Relaxed crystal structures

CsPbBr3 (Pnma), relaxed in r2SCAN+rVV10:
{"group": "Pnma", "cell": {"a": 9.679, "b": 4.562, "c": 16.691}, "sites": [["Cs", "4c", 0.412, 0.25, 0.671], ["Pb", "4c", 0.162, 0.25, 0.4375], ["Br", "4c", 0.1628, 0.25, 0.001], ["Br", "4c", 0.3031, 0.25, 0.2873], ["Br", "4c", 0.0316, 0.25, 0.6152]]}

RbPbBr3 (R-3), relaxed in r2SCAN+rVV10:
{"group": "R-3", "cell": {"a": 7.964, "c": 21.885}, "sites": [["Rb", "6c", 0, 0, 0.3639], ["Pb", "6c", 0, 0, 0.161], ["Br", "18f", 0.318, 0.0509, 0.248]]}

RbPbBr3 (R-3), relaxed in r2SCAN:
{"group": "R-3", "cell": {"a": 8.026, "c": 22.431}, "sites": [["Rb", "6c", 0, 0, 0.3609], ["Pb", "6c", 0, 0, 0.161], ["Br", "18f", 0.3144, 0.044, 0.2452]]}

RbPbBr3 (P-1), relaxed in r2SCAN+rVV10:
{"group": "P-1", "cell": {"a": 8.071, "b": 8.777, "c": 12.651, "alpha": 108.61, "beta": 84.42, "gamma": 118.32}, "sites": [["Rb", "2i", 0.1399, 0.3556, 0.0131], ["Rb", "2i", 0.2753, 0.5293, 0.3823], ["Pb", "2i", 0.0899, 0.0498, 0.6641], ["Pb", "2i", 0.4343, -0.0172, 0.1828], ["Br", "2i", 0.0801, 0.6877, 0.2368], ["Br", "2i", 0.2029, 0.7669, 0.6338], ["Br", "2i", 0.2866, 0.1985, 0.4727], ["Br", "2i", 0.1475, 0.1035, 0.1595], ["Br", "2i", 0.3228, 0.7552, 0.9516], ["Br", "2i", 0.4396, 0.3014, 0.8183]]}

CsPbBr3 (P-1), relaxed in r2SCAN+rVV10:
{"group": "P-1", "cell": {"a": 8.147, "b": 9.17, "c": 12.796, "alpha": 108.74, "beta": 83.54, "gamma": 117.71}, "sites": [["Cs", "2i", 0.1391, 0.36, 0.0222], ["Cs", "2i", 0.2762, 0.5271, 0.3872], ["Pb", "2i", 0.0897, 0.0468, 0.665], ["Pb", "2i", 0.4317, -0.0239, 0.1795], ["Br", "2i", 0.0794, 0.7002, 0.2406], ["Br", "2i", 0.2097, 0.7803, 0.6475], ["Br", "2i", 0.2764, 0.1825, 0.4697], ["Br", "2i", 0.1461, 0.0889, 0.158], ["Br", "2i", 0.3448, 0.7596, 0.9505], ["Br", "2i", 0.4345, 0.2872, 0.8126]]}

CsPbBr3 (Pnma), relaxed in r2SCAN+rVV10:
{"group": "Pnma", "cell": {"a": 7.627, "b": 7.857, "c": 12.953}, "sites": [["Cs", "4c", 0.7458, 0.25, 0.5904], ["Pb", "4c", 0.0892, 0.25, 0.2514], ["Br", "4c", 0.3572, 0.25, 0.4306], ["Br", "8d", 0.3503, 0.5075, 0.1574]]}

RbPbBr3 (Pnma), relaxed in r2SCAN+rVV10:
{"group": "Pnma", "cell": {"a": 7.804, "b": 7.879, "c": 11.928}, "sites": [["Rb", "4c", 0.7593, 0.25, 0.5991], ["Pb", "4c", 0.1111, 0.25, 0.255], ["Br", "4c", 0.3978, 0.25, 0.4431], ["Br", "8d", 0.3718, 0.5066, 0.1535]]}

RbPbBr3 (Pna21), relaxed in r2SCAN+rVV10:
{"group": "Pna2_1", "cell": {"a": 7.821, "b": 11.808, "c": 7.917}, "sites": [["Rb", "4a", 0.2413, 0.1, 0], ["Pb", "4a", 0.1125, 0.244, 0.4798], ["Br", "4a", 0.0996, 0.5565, 0.9405], ["Br", "4a", 0.1251, 0.8335, 0.2448], ["Br", "4a", 0.1289, 0.8593, 0.7339]]}
